Relaxed structures from a DFT study of an N vacancy near the interface of SiO2 on Si3N4

They can include metastable forms and reference structures, such as a clean host or a free molecule. Learned potentials proposed many of the starting structures, and made any amorphous part.

A periodic cell (H11N80O75Si97, charge -2, net moment 1 μB), relaxed in HSE06:
263
Lattice="11.3 0 0 0 11.3 0 0.0291 0.0511 25.4063" pbc="T T T"
N 1.792 6.486 0.338
Si 6.895 8.499 0.317
Si 3.297 9.681 0.346
O 6.396 10.049 0.262
O 8.909 5.913 0.438
N 10.73 7.863 0.436
O 10.386 10.589 0.395
Si 9.645 2.306 0.728
O 4.999 5.755 0.684
O 11.113 2.983 0.921
Si 6.137 4.564 0.9
N 4.236 8.284 0.85
N 1.714 9.281 0.873
Si 1.125 2.005 1.052
N 3.895 11.085 1.123
N 8.344 3.203 1.254
Si 3.411 3.796 1.276
Si 10.009 6.627 1.439
Si 5.636 10.864 1.394
N 4.982 3.33 1.513
O 2.499 2.525 1.695
N 6.388 0.99 1.765
N 9.268 0.982 1.914
N 6.666 7.771 1.879
Si 10.568 11.165 1.943
N 11.215 5.52 1.986
Si 1.53 6.139 1.963
N 0.659 0.88 2.218
Si 7.812 1.813 2.165
N 2.72 4.956 2.313
Si 5.097 8.326 2.417
Si 7.719 4.321 2.565
Si 1.315 9.212 2.573
Si 5.484 2.16 2.675
N 9.235 7.17 2.948
N 10.992 9.782 2.863
N 5.259 9.972 2.865
Si 3.815 10.97 2.913
H 10.296 9.05 2.973
Si 7.503 6.765 3.084
N 1.503 7.556 3.06
N 6.946 2.839 3.332
Si 10.94 4.613 3.431
H 3.683 6.802 3.533
N 2.404 10.184 3.511
N 4.325 1.236 3.632
N 9.428 3.916 3.643
N 0.87 3.441 3.736
N 4.443 7.433 3.733
Si 0.717 1.713 3.827
Si 2.378 4.244 3.833
H 9.758 1.927 4.12
N 10.479 1.308 4.465
N 11.22 5.999 4.645
Si 9.728 6.736 4.585
N 2.467 5.677 4.705
Si 1.384 6.922 4.708
N 6.872 7.397 4.651
N 1.975 1.155 4.89
N 3.45 3.527 4.962
Si 3.544 1.863 5.086
Si 1.91 10.732 5.093
H 7.325 2.551 5.177
N 8.52 5.599 5.192
Si 5.291 7.204 5.203
Si 9.03 4 5.339
N 0.347 10.437 5.676
Si 10.312 0.343 5.806
N 8.034 2.72 5.898
Si 3.344 4.989 5.941
N 9.324 7.811 5.88
N 4.902 5.664 6.041
Si 7.846 6.878 5.981
H 10.954 4.796 6.234
N 1.897 7.706 6.194
N 3.102 10.153 6.216
H 5.593 10.702 6.293
N 8.956 10.701 6.294
N 10.236 4.143 6.527
N 5.093 8.29 6.576
N 4.212 1.546 6.658
Si 3.382 8.539 6.793
Si 9.34 9.112 6.918
Si 4.343 11.135 6.911
N 10.767 0.859 7.349
N 2.306 5.175 7.346
N 7.032 6.572 7.441
Si 0.39 10.659 7.384
Si 7.505 2.489 7.513
Si 5.83 5.279 7.452
N 6.104 3.557 7.64
Si 1.855 6.797 7.718
N 7.727 9.177 7.76
Si 8.023 10.913 7.765
N 6.828 0.867 7.885
Si 6.353 8.156 7.873
N 10.801 9.306 7.957
N 1.666 0.207 8.144
Si 4.716 2.562 8.061
N 0.639 3.147 8.236
Si 10.296 3.754 8.152
N 3.187 7.693 8.313
Si 0.567 1.489 8.469
N 8.956 2.7 8.476
Si 1.991 4.064 8.605
N 4.285 10.815 8.621
N 3.32 3.12 8.864
N 4.932 5.553 8.863
N 0.611 6.972 8.917
Si 5.691 0.373 9.192
N 8.905 11.182 9.213
Si 0.296 8.627 9.297
Si 4.31 7.024 9.436
Si 2.666 10.963 9.405
N 10.245 4.863 9.477
N 5.624 8.159 9.477
Si 9.445 1.486 9.621
H 5.274 4.981 9.624
N 5.155 1.873 9.658
N 1.744 9.545 9.863
N 11.125 1.33 10.026
H 9.362 4.887 9.962
N 1.713 4.845 10.127
Si 0.247 5.746 10.143
N 6.463 10.664 10.295
Si 3.622 2.275 10.378
N 2.584 0.929 10.59
Si 8.041 11.21 10.678
Si 5.846 9.166 10.845
N 10.922 8.723 10.873
N 8.398 1.604 10.972
N 3.851 6.507 11.024
H 8.804 7.1 10.972
Si 2.915 5.026 11.321
Si 0.744 1.1 11.5
Si 1.172 9.299 11.46
N 3.675 3.49 11.678
Si 9.978 7.577 11.718
N 11.153 6.271 11.783
O 7.004 8.757 11.943
N 4.442 9.189 11.915
Si 3.732 7.653 12.3
N 0.933 10.753 12.267
N 8.631 10.796 12.255
N 2.018 8.052 12.4
Si 8.973 1.218 12.522
N 10.596 1.639 12.684
O 2.21 5.441 12.743
Si 1.129 6.643 12.889
O 5.584 4.724 12.961
Si 7.378 9.966 13.003
N 6.021 11.073 13.051
Si 4.462 3.548 13.247
N 9.592 8.186 13.281
Si 4.553 10.248 13.323
H 10.121 9.035 13.452
O 5.282 2.231 13.642
O 3.224 11.13 13.582
O 7.904 1.693 13.683
N 4.639 7.056 13.743
Si 1.638 10.809 13.794
Si 5.991 5.97 13.907
O 7.44 6.759 13.878
Si 6.408 1.155 13.977
Si 0.028 1.931 14.14
O 1.082 3.153 14.249
O 0.791 6.905 14.475
Si 8.399 7.957 14.485
O 0.87 0.626 14.645
O 3.524 3.785 14.603
N 7.538 9.447 14.649
O 1.423 9.476 14.677
N 4.819 9.542 14.908
Si 4.478 7.918 15.228
O 10.218 2.217 15.277
O 6.196 5.193 15.329
Si 2.182 3.328 15.42
Si 1.476 8.056 15.413
O 6.331 0.527 15.491
Si 6.253 10.186 15.632
O 2.994 7.65 15.78
O 9.104 7.76 15.931
O 2.396 1.917 16.257
O 5.561 7.403 16.352
O 1.503 4.398 16.495
Si 6.302 5.996 16.717
Si 10.244 2.01 16.854
O 10.452 5.793 16.864
O 0.806 8.252 16.872
O 8.764 1.54 17.228
Si 9.273 6.827 17.235
O 0.086 0.979 17.32
O 6.158 9.964 17.256
Si 1.692 0.913 17.369
Si 0.187 4.688 17.433
O 7.783 6.167 17.358
O 1.97 10.587 17.476
O 10.584 3.375 17.623
O 5.467 5.116 17.743
Si 1.224 9.259 18.084
O 4.704 2.785 18.396
Si 7.979 1.791 18.598
O 7.286 3.255 18.62
Si 5.851 10.766 18.636
O 6.843 0.702 18.746
O 2.285 1.563 18.736
Si 5.811 3.915 18.745
O 9.646 7.561 18.651
O 11.112 9.711 18.747
O 4.396 0.155 18.788
O 0.588 5.155 18.914
Si 3.842 1.638 19.146
O 2.107 8.408 19.181
Si 9.993 8.873 19.565
O 9.044 1.514 19.769
O 8.581 9.607 19.817
O 6.059 9.842 19.958
O 5.752 4.646 20.175
O 3.862 6.599 20.227
Si 0.756 4.994 20.508
Si 2.521 7.498 20.482
O 3.928 2.115 20.685
O 1.867 3.833 20.702
O 1.341 6.46 20.937
Si 7.385 9.856 20.898
Si 4.862 5.636 21.092
O 10.628 8.777 21.071
Si 8.977 1.01 21.303
O 10.676 4.553 21.285
Si 3.145 3.263 21.512
O 7.674 11.338 21.544
O 10.248 0.078 21.653
O 2.88 8.492 21.717
O 4.011 4.558 21.953
O 5.837 6.54 21.978
O 7.277 8.722 22.044
O 8.975 2.434 22.079
Si 10.859 9.976 22.178
O 1.139 10.283 22.407
Si 10.082 3.57 22.479
O 2.676 2.493 22.822
Si 6.843 7.396 22.908
O 11.319 2.673 22.968
Si 2.212 9.216 22.994
O 8.151 6.51 23.282
O 10.15 9.486 23.536
Si 1.418 2.964 23.693
O 9.435 4.387 23.713
O 1.405 4.658 23.677
O 1.282 8.158 23.796
O 3.658 6.533 23.992
O 3.271 9.79 24.089
Si 8.345 5.354 24.432
N 6.121 7.733 24.418
Si 2.487 5.523 24.553
H 9.583 1.807 24.779
O 6.908 4.675 24.775
O 1.494 1.876 24.895
O 3.2 4.194 25.141
Si 4.717 7.08 25.146
Si 9.94 9.257 25.124
O 8.447 8.767 25.328
Si 1.085 8.01 25.394

A periodic cell (H22N161O150Si194, charge +1), relaxed in HSE06:
527
Lattice="11.3 11.3 0 -11.3 11.3 0 0.0291 0.0511 25.4063" pbc="T T T"
O 8.428 8.936 0.015
O -4.995 10.127 0.135
O 6.258 10.176 0.111
Si -4.42 8.611 0.241
Si 6.881 8.691 0.211
Si -8.083 9.718 0.308
Si 3.225 9.704 0.306
O -0.769 10.56 0.321
O 10.552 10.614 0.317
N 1.776 17.769 0.34
O -2.283 5.888 0.37
N 1.821 6.457 0.363
N -0.564 7.847 0.432
O -2.397 17.221 0.436
N -0.6 19.177 0.405
Si -1.63 13.482 0.646
Si -1.668 2.25 0.687
N 4.219 8.334 0.827
N -7.108 8.357 0.811
O 4.997 17.216 0.795
O -0.216 2.938 0.938
O 5.192 5.931 0.902
N 1.698 9.237 0.884
O -0.211 14.229 0.938
N 1.676 20.557 0.878
Si 1.161 2.027 1.065
N -7.52 11.131 1.096
N 3.764 11.131 1.09
Si 1.167 13.315 1.062
Si -5.065 15.98 1.099
Si 6.133 16.098 1.088
N -2.982 14.325 1.189
N -2.993 3.094 1.303
Si -5.791 10.881 1.283
Si 5.489 10.933 1.282
Si 3.477 15.138 1.338
Si 3.498 3.825 1.362
Si -1.279 6.604 1.413
Si -1.303 17.947 1.385
N -5.025 12.303 1.625
N 6.265 12.343 1.631
O -8.741 13.848 1.695
O 2.56 13.843 1.695
N 5.087 14.821 1.741
N -4.67 7.952 1.825
N -2.022 12.135 1.815
N 9.258 12.159 1.817
N -6.197 14.793 1.764
N 6.649 8.067 1.855
Si -0.66 11.101 1.878
Si 10.634 11.145 1.884
N -0.079 5.504 2.016
Si 1.542 6.129 1.984
Si -3.508 12.869 2.041
N -0.133 16.841 1.987
Si 1.509 17.446 1.962
Si 7.778 12.901 2.082
N 0.686 0.892 2.225
N 0.683 12.172 2.214
N 2.682 16.264 2.333
N 2.744 4.969 2.36
N -4.182 5.28 2.433
Si -6.266 8.398 2.371
Si 4.99 8.436 2.388
Si 1.316 9.178 2.579
Si -3.331 15.213 2.633
Si 1.311 20.497 2.575
Si -5.768 13.416 2.729
Si 5.519 13.465 2.736
Si -3.256 3.896 2.812
N -6.093 10.035 2.803
N 5.195 10.066 2.804
N -0.308 21.085 2.849
N -2.141 7.104 2.897
H -1.017 9.035 2.94
N -0.304 9.752 2.854
Si -7.535 11.004 2.892
Si 3.739 11.034 2.889
N -2.138 18.495 2.938
Si -3.898 6.92 2.953
H -1.01 20.367 2.958
N 1.499 7.537 3.09
Si 7.523 7.53 3.134
N 1.454 18.845 3.075
N 7.08 13.847 3.419
N -4.205 13.855 3.355
Si -0.356 15.915 3.415
Si -0.312 4.62 3.471
H 3.696 6.832 3.502
N -8.914 10.179 3.516
N 2.384 10.179 3.516
H 3.64 18.144 3.456
N -6.978 12.548 3.648
N 4.3 12.569 3.635
N -1.891 15.222 3.65
N -1.801 3.847 3.748
N -6.902 7.469 3.68
N 4.448 7.477 3.709
N 0.834 14.725 3.72
Si 0.716 1.696 3.836
N 0.887 3.428 3.755
Si 0.686 12.991 3.82
Si 2.345 15.536 3.844
Si 2.391 4.239 3.868
H -1.557 1.9 4.118
H -1.622 13.118 4.056
N -0.833 1.279 4.444
N -0.859 12.589 4.443
Si -1.642 6.718 4.536
N -4.479 7.376 4.573
N -0.144 17.274 4.622
Si -1.638 17.985 4.592
N 2.432 5.671 4.744
N -0.132 6 4.652
Si 1.352 6.917 4.737
N 6.859 7.559 4.683
N 2.401 16.963 4.723
Si 1.34 18.218 4.72
N -9.332 12.441 4.902
N 1.941 12.441 4.891
N 3.452 3.526 5.004
N 3.399 14.821 4.983
N -2.863 5.557 5.105
Si -9.405 10.716 5.101
Si 1.878 10.717 5.099
Si -7.768 13.157 5.114
Si 3.505 13.161 5.103
N -2.928 16.883 5.105
Si -6.062 7.196 5.152
Si 5.239 7.251 5.213
H -3.948 13.757 5.178
H 7.42 13.762 5.205
Si -2.338 15.318 5.391
Si -2.272 4.026 5.465
N 0.312 10.41 5.667
N 0.326 21.714 5.673
N -2.041 7.779 5.841
Si -1.032 11.605 5.774
Si 10.286 11.611 5.781
Si -3.52 6.849 5.915
N -3.296 14.018 5.921
N -1.991 19.057 5.897
Si 3.331 4.993 5.968
N 4.901 5.684 6.012
N 8.065 14.011 5.963
Si 3.298 16.285 5.951
N 4.861 16.953 6.006
Si -3.481 18.171 6.002
N 1.859 7.695 6.224
N -8.234 10.139 6.243
N 3.059 10.144 6.239
N 1.847 18.995 6.203
N -2.393 10.679 6.266
N 8.924 10.672 6.272
H -0.443 16.208 6.286
H -0.472 5.026 6.385
H -5.756 10.658 6.426
H 5.54 10.68 6.405
N -6.244 8.265 6.542
N 5.05 8.296 6.593
N -1.163 15.56 6.578
N -1.139 4.319 6.667
N -7.122 12.828 6.689
N 4.164 12.836 6.675
Si -7.95 8.517 6.79
Si 3.333 8.537 6.827
Si -2.017 9.083 6.89
Si -1.982 20.395 6.923
Si -7.024 11.125 6.977
Si 4.271 11.136 6.965
N -0.568 0.853 7.316
N -0.58 12.15 7.306
N 2.305 5.168 7.376
N -4.307 6.55 7.385
Si 0.339 10.638 7.377
N 2.274 16.469 7.361
Si -5.506 16.57 7.449
Si 5.785 16.567 7.423
N -4.304 17.864 7.432
Si 0.363 21.948 7.381
Si -3.847 13.782 7.532
Si 7.464 13.789 7.552
N 6.057 14.84 7.643
N -3.617 9.158 7.729
N 7.697 9.157 7.736
Si -3.332 10.893 7.742
Si 7.975 10.899 7.746
N -5.247 14.846 7.652
Si 1.825 18.091 7.735
Si 1.832 6.785 7.752
Si -4.981 8.13 7.844
Si 6.321 8.15 7.885
N -0.552 9.281 7.944
N -4.517 12.168 7.906
N 6.788 12.167 7.907
N -0.531 20.595 7.959
N -9.667 11.517 8.143
N 1.62 11.509 8.131
Si -6.629 13.842 8.094
Si 4.667 13.848 8.081
N 0.575 14.462 8.224
Si -1.061 15.088 8.189
N 0.585 3.164 8.269
Si -1.052 3.797 8.254
N 3.159 7.691 8.343
N 3.161 18.989 8.315
Si 0.531 1.501 8.414
Si 0.524 12.799 8.396
N -2.375 2.712 8.505
N -2.385 14.01 8.473
Si 1.959 4.064 8.634
Si 1.945 15.362 8.616
N -7.091 10.843 8.701
N 4.205 10.842 8.688
N 4.896 16.841 8.838
N 4.899 5.548 8.855
N 0.577 6.944 8.935
N -8.036 14.385 8.885
N 3.253 14.385 8.869
N 0.582 18.254 8.931
N -2.428 11.166 9.174
N 8.87 11.163 9.184
Si -5.643 11.669 9.235
Si 5.653 11.67 9.229
Si 0.232 8.601 9.294
Si 0.251 19.906 9.304
Si -8.709 10.973 9.437
Si 2.58 10.972 9.424
Si 4.293 18.314 9.433
Si 4.293 7.018 9.456
N -5.687 8.143 9.454
N 5.612 8.151 9.48
N -1.09 16.165 9.529
N -1.083 4.856 9.599
Si -1.899 12.764 9.565
Si 9.405 12.758 9.583
H -6.048 16.276 9.612
H 5.268 16.284 9.598
N -6.209 13.156 9.71
N 5.083 13.158 9.695
N 1.681 9.549 9.853
N 1.695 20.85 9.864
N -0.215 1.267 9.968
N -0.217 12.582 9.955
H -1.947 16.147 10.062
N 1.692 16.122 10.149
H -1.923 4.819 10.155
N 1.71 4.837 10.162
Si 0.244 5.74 10.207
Si 0.232 17.035 10.181
N -4.832 10.645 10.284
N 6.46 10.651 10.291
Si -7.739 13.596 10.421
Si 3.553 13.597 10.406
Si -3.249 11.182 10.666
Si 8.045 11.183 10.677
N -8.896 12.296 10.668
N 2.398 12.295 10.654
Si -5.431 9.136 10.836
N -0.399 8.679 10.884
Si 5.865 9.148 10.858
N -0.393 19.984 10.888
N 3.864 6.492 11.041
H -2.503 7.037 11.035
N -2.862 12.881 10.962
N 8.438 12.878 10.975
N 3.852 17.789 11.02
H -2.506 18.352 11.019
Si 2.914 16.318 11.336
Si 0.647 0.859 11.372
Si 2.924 5.022 11.355
Si 0.641 12.163 11.361
Si 1.169 9.212 11.456
Si 1.175 20.512 11.464
N -7.635 14.777 11.712
N 3.661 14.775 11.698
N -0.133 6.254 11.838
Si -1.331 7.538 11.764
N -0.142 17.547 11.818
Si -1.332 18.84 11.757
O -4.245 8.746 11.909
O 7.052 8.75 11.922
N -6.826 9.165 11.904
N 4.471 9.172 11.919
N -2.594 10.764 12.219
N 8.705 10.762 12.227
Si -7.538 7.632 12.307
Si 3.762 7.638 12.323
N -10.352 10.677 12.27
N 0.947 10.679 12.261
N 2.035 8.017 12.391
N 2.035 19.31 12.389
Si -2.222 12.477 12.477
Si 9.081 12.474 12.488
N -0.514 1.593 12.592
N -0.516 12.897 12.583
O 2.229 5.42 12.779
O 2.22 16.712 12.762
Si 1.15 6.621 12.933
O -5.702 16.041 12.94
O 5.598 16.037 12.927
Si 1.144 17.913 12.918
Si -3.857 9.939 12.99
Si 7.444 9.941 13.003
N -5.209 11.06 13.019
N 6.092 11.062 13.029
Si 4.521 14.834 13.245
N -1.692 8.168 13.312
Si -6.681 10.236 13.306
Si 4.616 10.243 13.319
Si -6.776 14.835 13.258
N -1.693 19.463 13.309
H -1.121 8.981 13.516
O -8.03 11.114 13.506
O 3.267 11.12 13.51
H -1.119 20.273 13.513
O -5.898 13.538 13.585
O 5.403 13.54 13.58
N -6.644 7.051 13.741
O -3.266 12.947 13.651
O 8.037 12.945 13.662
N 4.655 7.057 13.756
Si -9.591 10.745 13.79
Si 1.705 10.748 13.784
Si -5.291 5.961 13.904
O -3.846 6.755 13.88
Si -4.792 12.444 13.942
Si 6.508 12.449 13.949
Si -5.293 17.265 13.917
O -3.848 18.055 13.891
Si 0.116 1.88 14.133
Si 0.109 13.182 14.127
O 1.173 3.089 14.204
O 1.163 14.393 14.207
O 0.838 6.891 14.51
Si -2.89 7.941 14.512
O 0.832 18.185 14.498
Si -2.886 19.241 14.516
O 3.591 3.734 14.612
N -3.727 9.444 14.638
N 7.576 9.444 14.649
O -10.36 11.872 14.613
O 0.934 11.874 14.605
O 3.587 15.031 14.599
O 1.513 9.431 14.667
O 1.514 20.725 14.666
N -6.443 9.544 14.889
N 4.857 9.551 14.9
O -1.052 2.135 15.195
Si -6.779 7.917 15.232
Si 4.522 7.924 15.246
O -1.062 13.429 15.191
O -5.098 5.164 15.312
O -5.105 16.467 15.325
Si 2.239 3.293 15.422
Si 2.239 14.592 15.417
Si 1.532 19.32 15.444
Si 1.533 8.03 15.453
O -4.901 11.831 15.454
O 6.398 11.835 15.462
Si -5.007 10.193 15.621
Si 6.295 10.197 15.629
O 3.052 7.64 15.826
O 3.051 18.927 15.811
O -2.188 7.759 15.951
O -2.177 19.059 15.952
O -8.877 13.181 16.249
O 2.424 13.178 16.242
O -5.666 7.399 16.318
O 5.635 7.403 16.332
O 1.528 4.369 16.458
O 1.538 15.67 16.459
Si -4.966 5.971 16.702
Si -4.964 17.275 16.714
Si -1.056 1.98 16.795
O -0.793 5.804 16.84
Si -1.053 13.276 16.792
O -0.786 17.099 16.836
O 0.829 8.248 16.88
O 0.831 19.543 16.873
Si -2.002 6.796 17.233
O -5.129 9.972 17.235
O 6.171 9.971 17.241
O -2.533 12.831 17.185
O 8.76 12.829 17.171
Si -1.993 18.092 17.231
O 0.098 0.971 17.279
O -3.477 6.105 17.329
O 0.099 12.263 17.268
O -3.47 17.406 17.329
Si 0.207 4.665 17.396
Si -9.598 12.2 17.376
Si 1.703 12.198 17.371
Si 0.216 15.962 17.395
O -0.731 3.37 17.509
O -9.325 10.578 17.485
O 1.981 10.576 17.485
O -0.718 14.664 17.504
O 5.476 16.425 17.734
O -5.812 16.431 17.756
Si 1.232 9.254 18.098
Si 1.228 20.552 18.091
O -6.594 14.096 18.386
O 4.697 14.089 18.378
Si 7.981 13.088 18.549
Si -5.445 10.769 18.616
Si 5.849 10.768 18.621
Si -3.308 13.086 18.567
O -4.003 14.549 18.599
O 7.286 14.55 18.579
O -1.644 7.524 18.651
O -0.19 9.698 18.739
O -4.443 11.997 18.727
O 6.849 11.998 18.726
O -9.014 12.87 18.734
O 2.281 12.87 18.73
Si -5.475 15.212 18.742
Si 5.813 15.21 18.726
O -1.635 18.812 18.653
O -0.196 20.993 18.733
O -6.898 11.462 18.757
O 4.395 11.458 18.764
O 0.59 5.07 18.898
O 0.589 16.367 18.9
Si -7.45 12.94 19.132
Si 3.843 12.939 19.131
O 2.112 8.399 19.189
O 2.103 19.698 19.186
Si -1.312 8.849 19.543
Si -1.311 20.141 19.541
O -2.24 12.81 19.74
O 9.053 12.811 19.717
O -2.722 9.588 19.787
O 8.573 9.569 19.784
O -5.248 9.835 19.933
O 6.049 9.833 19.938
O 3.862 6.566 20.217
O -5.534 15.926 20.185
O 5.754 15.927 20.166
O 3.848 17.868 20.209
Si 0.75 4.96 20.495
Si 2.521 7.465 20.468
Si 0.748 16.26 20.498
Si 2.512 18.767 20.468
O 1.852 3.802 20.733
O -7.359 13.404 20.676
O 3.936 13.403 20.674
O 1.85 15.101 20.734
O 1.333 6.43 20.909
Si -3.918 9.844 20.863
Si 7.383 9.839 20.861
O 1.324 17.732 20.91
O -0.684 8.743 21.049
Si 4.856 5.608 21.086
Si 4.852 16.912 21.072
O -0.685 20.044 21.051
Si 8.979 12.29 21.243
O -0.629 4.541 21.298
Si -2.322 12.29 21.267
O -0.631 15.841 21.303
Si 3.15 3.235 21.509
O -3.624 11.323 21.513
O 7.683 11.317 21.506
Si 3.151 14.538 21.508
O -1.055 11.357 21.636
O 10.253 11.365 21.595
O 2.888 8.441 21.722
O 2.872 19.751 21.718
O -2.318 2.398 22.047
O 4.006 4.538 21.962
O -5.496 6.528 21.977
O 5.806 6.521 22.005
O -4.023 8.707 22.014
O 7.278 8.706 22.024
O 4.008 15.84 21.954
Si -0.455 9.945 22.14
O -2.322 13.706 22.069
Si -0.456 21.262 22.124
O 1.123 10.242 22.387
O -10.182 10.265 22.373
Si -1.244 3.549 22.464
Si -1.231 14.846 22.473
O -8.62 13.75 22.817
O 2.689 13.759 22.822
Si -4.48 7.396 22.871
Si 6.834 7.391 22.878
O 0.001 2.692 23.016
Si -9.114 9.203 22.959
Si 2.197 9.185 22.965
O 0.009 13.97 23.001
O -3.204 6.479 23.285
O -3.187 17.773 23.29
O -1.159 9.431 23.499
O -1.184 20.781 23.488
Si 1.43 2.929 23.684
O -1.965 4.323 23.695
Si 1.43 14.231 23.68
O -1.913 15.638 23.729
O 1.506 4.602 23.782
O 1.304 8.112 23.798
O 1.46 15.909 23.75
O 1.262 19.451 23.788
O 3.673 17.841 24.016
O 3.761 6.505 24.077
O -8.086 9.816 24.065
O 3.235 9.799 24.068
Si -2.963 5.356 24.439
N -5.18 7.772 24.393
N 6.165 7.773 24.423
Si -2.958 16.644 24.44
Si 2.586 5.488 24.614
Si 2.54 16.799 24.583
H -1.666 13.022 24.688
H 9.529 13.123 24.721
O 1.53 1.887 24.92
O 1.526 13.18 24.914
O -4.372 4.758 25.029
O -4.363 16.005 24.984
Si -6.587 7.158 25.134
Si -1.327 9.245 25.086
Si -1.322 20.614 25.078
O 3.432 4.252 25.227
Si 4.789 7.111 25.197
O 3.351 15.535 25.197
Si 1.09 7.965 25.386
O -2.845 8.878 25.372
Si 1.071 19.291 25.375
